Relaxed structures: I4/mmm MoSi2(101) on I4/mmm Pr2O2Te(101)

6 cells of MoSi2(101) on 3 of Pr2O2Te(101), with [1-5-1] along [1-3-1]; the film is strained by +2.3% and +0.4% in the plane and −0.5% along its normal. The learned potential PET-MAD placed the film on the substrate, for up to three pairs of terminations. DFT then relaxed up to 6 Å on each side of the interface, with the rest of the substrate held and the rest of the film rigid, and the same atoms of each slab alone.

The interface (24 Mo, 30 O, 30 Pr, 48 Si and 15 Te atoms), relaxed in r2SCAN+rVV10:
147
Lattice="-6.1176 -6.7977 0 6.1176 -6.7977 0 0 0 44.8" pbc="T T F"
Pr 0 -13.185 6.911
Pr -2.039 -6.388 6.911
Pr 2.039 -6.388 6.911
O -4.078 -5.381 7.049
O 0 -5.381 7.049
O 4.078 -5.381 7.049
Te -4.078 -8.828 7.98
Te 0.001 -8.828 7.98
Te 4.079 -8.828 7.98
O 0.001 -12.475 9.022
O -2.039 -5.677 9.022
O 2.04 -5.677 9.022
Pr -2.039 -11.298 9.284
Pr 2.039 -11.298 9.284
Pr 0 -4.501 9.284
Pr -2.039 -7.415 10.661
Pr 2.039 -7.415 10.661
Pr 0 -0.618 10.661
O -4.078 -6.227 10.965
O 0 -6.227 10.965
O 4.079 -6.227 10.965
Te 0 -9.925 11.961
Te -2.039 -3.127 11.961
Te 2.039 -3.127 11.961
O -2.039 -6.832 12.934
O 2.039 -6.832 12.934
O 0 -0.034 12.934
Pr -4.078 -5.705 13.288
Pr 0 -5.705 13.288
Pr 4.078 -5.705 13.288
Pr -2.039 -8.571 14.525
Pr 2.039 -8.571 14.525
Pr 0 -1.773 14.525
O -4.078 -7.444 14.879
O 0 -7.444 14.879
O 4.078 -7.444 14.879
Te 0 -11.148 15.852
Te -2.039 -4.351 15.852
Te 2.039 -4.351 15.852
O -2.039 -8.055 16.824
O 2.039 -8.055 16.824
O 0 -1.258 16.824
Pr -4.078 -6.928 17.179
Pr 0 -6.929 17.179
Pr 4.078 -6.928 17.179
Pr -2.039 -9.794 18.415
Pr 2.039 -9.794 18.415
Pr 0 -2.996 18.415
O -4.078 -8.667 18.77
O 0 -8.667 18.77
O 4.078 -8.667 18.77
Te 0 -12.372 19.742
Te -2.039 -5.574 19.742
Te 2.039 -5.574 19.742
O -2.044 -9.281 20.706
O 2.048 -9.283 20.714
O -0.005 -2.483 20.713
Pr -4.08 -8.12 21.038
Pr 0 -8.141 21.06
Pr 4.079 -8.127 21.052
Pr -2.061 -10.977 22.397
Pr 2.065 -10.976 22.413
Pr -0.009 -4.157 22.443
O 0.004 -9.875 22.628
O 2.022 -3.026 22.632
O -2.031 -3.016 22.672
Te -1.992 -6.738 23.624
Te -0.016 -13.483 23.654
Te 2.015 -6.736 23.689
O -2.081 -10.218 24.566
O 2.066 -10.247 24.607
O 0.002 -3.357 24.64
Pr 2.05 -2.311 24.819
Pr -0.006 -9.321 24.867
Pr -2.052 -2.365 24.898
Si 0.575 -12.243 27.491
Si 3.601 -6.611 27.514
Si -2.443 -8.88 27.597
Si 0.589 -7.725 27.607
Si -2.499 -4.359 27.552
Si 0.537 -3.247 27.551
Mo 2.716 -8.848 28.45
Mo -3.405 -6.578 28.425
Mo -0.351 -5.45 28.448
Mo 2.707 -4.309 28.424
Mo -0.351 -0.909 28.403
Mo -0.334 -9.976 28.451
Si -1.231 -12.198 29.302
Si 1.825 -11.069 29.332
Si -4.304 -8.793 29.321
Si 1.838 -6.524 29.346
Si -1.244 -3.129 29.337
Si -1.234 -7.662 29.359
Si -2.107 -9.953 30.299
Si 0.96 -8.814 30.31
Si 4.022 -7.674 30.286
Si -5.166 -6.547 30.279
Si -2.105 -5.412 30.297
Si 0.957 -4.277 30.292
Mo 0.073 -11.069 31.323
Mo 3.132 -9.933 31.326
Mo -2.986 -7.665 31.319
Mo 0.075 -6.531 31.327
Mo 3.135 -5.4 31.32
Mo 0.073 -2 31.316
Si -0.813 -8.785 32.275
Si 2.249 -7.649 32.276
Si 5.307 -6.519 32.272
Si -3.874 -5.386 32.274
Si -0.812 -4.251 32.277
Si 2.246 -3.119 32.274
Si -1.673 -11.059 33.252
Si 1.386 -9.927 33.252
Si -4.732 -7.661 33.252
Si -1.673 -6.528 33.252
Si 1.386 -5.395 33.252
Si -1.673 -1.996 33.252
Mo 0.505 -12.18 34.218
Mo -2.554 -8.781 34.218
Mo 0.505 -7.649 34.218
Mo 3.564 -6.516 34.218
Mo -2.554 -4.25 34.218
Mo 0.505 -3.117 34.218
Si -0.378 -9.894 35.24
Si 2.681 -8.761 35.24
Si -3.437 -6.495 35.24
Si -0.378 -5.362 35.24
Si 2.681 -4.229 35.24
Si -0.378 -0.83 35.24
Si -1.243 -12.174 36.197
Si 1.816 -11.041 36.197
Si -4.302 -8.775 36.197
Si -1.243 -7.642 36.197
Si 1.816 -6.509 36.197
Si -1.243 -3.11 36.197
Mo -2.141 -9.855 37.101
Mo 0.918 -8.722 37.101
Mo 3.977 -7.589 37.101
Mo -5.199 -6.456 37.101
Mo -2.141 -5.323 37.101
Mo 0.918 -4.19 37.101
Si 0.024 -10.955 37.945
Si 3.083 -9.822 37.945
Si -3.035 -7.556 37.945
Si 0.024 -6.423 37.945
Si 3.083 -5.29 37.945
Si 0.024 -1.891 37.945

The strained slab of I4/mmm MoSi2(101) alone (24 Mo and 48 Si atoms), relaxed in r2SCAN+rVV10:
72
Lattice="-6.1176 -6.7977 0 6.1176 -6.7977 0 0 0 24" pbc="T T F"
Si 0.551 -12.313 6.799
Si -2.508 -8.915 6.799
Si 0.551 -7.782 6.799
Si 3.609 -6.649 6.799
Si -2.508 -4.383 6.799
Si 0.551 -3.25 6.799
Mo -0.342 -9.994 7.663
Mo 2.717 -8.861 7.663
Mo -3.401 -6.595 7.663
Mo -0.342 -5.462 7.663
Mo 2.717 -4.33 7.663
Mo -0.342 -0.931 7.663
Si -1.237 -12.211 8.569
Si 1.822 -11.078 8.569
Si -4.296 -8.812 8.569
Si -1.237 -7.679 8.569
Si 1.822 -6.546 8.569
Si -1.237 -3.147 8.569
Si -2.098 -9.959 9.52
Si 0.961 -8.826 9.52
Si 4.019 -7.693 9.52
Si -5.157 -6.56 9.52
Si -2.098 -5.427 9.52
Si 0.961 -4.294 9.52
Mo 0.078 -11.082 10.544
Mo 3.137 -9.949 10.544
Mo -2.98 -7.683 10.544
Mo 0.078 -6.55 10.544
Mo 3.137 -5.417 10.544
Mo 0.079 -2.018 10.544
Si -0.808 -8.8 11.507
Si 2.25 -7.668 11.507
Si 5.309 -6.535 11.507
Si -3.867 -5.402 11.507
Si -0.808 -4.269 11.507
Si 2.25 -3.136 11.507
Si -1.667 -11.08 12.479
Si 1.391 -9.947 12.479
Si -4.726 -7.681 12.479
Si -1.667 -6.548 12.479
Si 1.391 -5.415 12.479
Si -1.667 -2.016 12.479
Mo 0.51 -12.201 13.444
Mo -2.548 -8.802 13.444
Mo 0.511 -7.669 13.444
Mo 3.569 -6.536 13.444
Mo -2.548 -4.27 13.444
Mo 0.51 -3.137 13.444
Si -0.373 -9.914 14.466
Si 2.686 -8.781 14.466
Si -3.431 -6.516 14.466
Si -0.372 -5.383 14.466
Si 2.686 -4.25 14.466
Si -0.372 -0.851 14.466
Si -1.238 -12.194 15.424
Si 1.821 -11.061 15.424
Si -4.297 -8.795 15.424
Si -1.238 -7.662 15.424
Si 1.821 -6.529 15.424
Si -1.238 -3.131 15.424
Mo -2.135 -9.876 16.328
Mo 0.924 -8.743 16.328
Mo 3.982 -7.61 16.328
Mo -5.194 -6.477 16.328
Mo -2.135 -5.344 16.328
Mo 0.924 -4.211 16.328
Si 0.029 -10.976 17.172
Si 3.088 -9.843 17.172
Si -3.03 -7.577 17.172
Si 0.029 -6.444 17.172
Si 3.088 -5.311 17.172
Si 0.029 -1.912 17.172
